Relaxed crystal structures

Cs2TiO(P2O7) (Pnma), relaxed in r2SCAN:
{"group": "Pnma", "cell": {"a": 13.485, "b": 7.285, "c": 9.622}, "sites": [["Cs", "4c", 0.0907, 0.25, 0.1258], ["Cs", "4c", 0.3963, 0.25, 0.9071], ["Ti", "4c", 0.2897, 0.25, 0.4782], ["P", "8d", 0.1556, 0.0473, 0.7246], ["O", "4c", 0.1554, 0.25, 0.7946], ["O", "4c", 0.4031, 0.25, 0.5419], ["O", "8d", 0.0525, 0.5165, 0.7], ["O", "8d", 0.2164, 0.5625, 0.8303], ["O", "8d", 0.2172, 0.0649, 0.5909]]}

Rb2ZrO(P2O7) (Pnma), relaxed in r2SCAN:
{"group": "Pnma", "cell": {"a": 13.459, "b": 7.565, "c": 9.337}, "sites": [["Rb", "4c", 0.0546, 0.25, 0.06], ["Rb", "4c", 0.3967, 0.25, 0.8498], ["Zr", "4c", 0.2511, 0.25, 0.4437], ["P", "8d", 0.149, 0.0537, 0.7187], ["O", "4c", 0.1792, 0.25, 0.7769], ["O", "4c", 0.3635, 0.25, 0.5467], ["O", "8d", 0.0475, 0.4902, 0.7704], ["O", "8d", 0.2338, 0.557, 0.7824], ["O", "8d", 0.1597, 0.0622, 0.555]]}

Cs2HfAs2O8 (Pnma), relaxed in r2SCAN:
{"group": "Pnma", "cell": {"a": 14.486, "b": 7.931, "c": 9.641}, "sites": [["Cs", "4c", 0.0532, 0.25, 0.0665], ["Cs", "4c", 0.3984, 0.25, 0.851], ["Hf", "4c", 0.2538, 0.25, 0.4431], ["As", "8d", 0.1545, 0.0513, 0.7177], ["O", "4c", 0.1871, 0.25, 0.7888], ["O", "4c", 0.3613, 0.25, 0.5381], ["O", "8d", 0.0484, 0.4914, 0.7635], ["O", "8d", 0.2384, 0.5697, 0.7856], ["O", "8d", 0.1711, 0.069, 0.5452]]}

Rb2TiAs2O8 (Pnma), relaxed in r2SCAN:
{"group": "Pnma", "cell": {"a": 13.502, "b": 7.762, "c": 9.155}, "sites": [["Rb", "4c", 0.055, 0.25, 0.0643], ["Rb", "4c", 0.4015, 0.25, 0.848], ["Ti", "4c", 0.2426, 0.25, 0.4331], ["As", "8d", 0.1548, 0.0489, 0.7183], ["O", "4c", 0.1933, 0.25, 0.793], ["O", "4c", 0.3478, 0.25, 0.524], ["O", "8d", 0.0434, 0.4909, 0.7806], ["O", "8d", 0.2489, 0.5767, 0.774], ["O", "8d", 0.1595, 0.0717, 0.5353]]}

Rb2TiO(P2O7) (Pnma), relaxed in r2SCAN:
{"group": "Pnma", "cell": {"a": 13.205, "b": 7.398, "c": 9.039}, "sites": [["Rb", "4c", 0.0629, 0.25, 0.0725], ["Rb", "4c", 0.4016, 0.25, 0.8618], ["Ti", "4c", 0.252, 0.25, 0.4434], ["P", "8d", 0.1551, 0.0519, 0.7201], ["O", "4c", 0.186, 0.25, 0.7856], ["O", "4c", 0.3595, 0.25, 0.5349], ["O", "8d", 0.0502, 0.4916, 0.7683], ["O", "8d", 0.2395, 0.5664, 0.7846], ["O", "8d", 0.1676, 0.0671, 0.5516]]}

Cs2TiAs2O8 (Pnma), relaxed in r2SCAN:
{"group": "Pnma", "cell": {"a": 14.175, "b": 7.814, "c": 9.367}, "sites": [["Cs", "4c", 0.0624, 0.25, 0.0774], ["Cs", "4c", 0.4063, 0.25, 0.8655], ["Ti", "4c", 0.2506, 0.25, 0.4399], ["As", "8d", 0.161, 0.0503, 0.7203], ["O", "4c", 0.1959, 0.25, 0.7955], ["O", "4c", 0.3529, 0.25, 0.5232], ["O", "8d", 0.0525, 0.4908, 0.7699], ["O", "8d", 0.2469, 0.5771, 0.7834], ["O", "8d", 0.1732, 0.0732, 0.5423]]}

Cs2ZrAs2O8 (Pnma), relaxed in r2SCAN:
{"group": "Pnma", "cell": {"a": 14.375, "b": 7.968, "c": 9.711}, "sites": [["Cs", "4c", 0.0556, 0.25, 0.066], ["Cs", "4c", 0.3991, 0.25, 0.8525], ["Zr", "4c", 0.2524, 0.25, 0.443], ["As", "8d", 0.154, 0.0515, 0.7187], ["O", "4c", 0.1876, 0.25, 0.7871], ["O", "4c", 0.36, 0.25, 0.5377], ["O", "8d", 0.0478, 0.4908, 0.7688], ["O", "8d", 0.2396, 0.5679, 0.7846], ["O", "8d", 0.1676, 0.0678, 0.5468]]}

Cs2ZrO(P2O7) (Pnma), relaxed in r2SCAN:
{"group": "Pnma", "cell": {"a": 14.116, "b": 7.609, "c": 9.542}, "sites": [["Cs", "4c", 0.0633, 0.25, 0.0748], ["Cs", "4c", 0.4024, 0.25, 0.8664], ["Zr", "4c", 0.2609, 0.25, 0.4511], ["P", "8d", 0.1564, 0.0554, 0.7211], ["O", "4c", 0.1828, 0.25, 0.7814], ["O", "4c", 0.3708, 0.25, 0.5461], ["O", "8d", 0.0571, 0.4889, 0.7592], ["O", "8d", 0.2329, 0.5569, 0.7923], ["O", "8d", 0.1754, 0.0647, 0.5628]]}
